Relaxed crystal structures

HfNbN (P4/nmm), relaxed in PBEsol:
{"group": "P4/nmm", "origin": 2, "cell": {"a": 3.26, "c": 7.786}, "sites": [["Hf", "2c", 0.25, 0.25, 0.1443], ["Nb", "2c", 0.25, 0.25, 0.5878], ["N", "2c", 0.25, 0.25, 0.865]]}
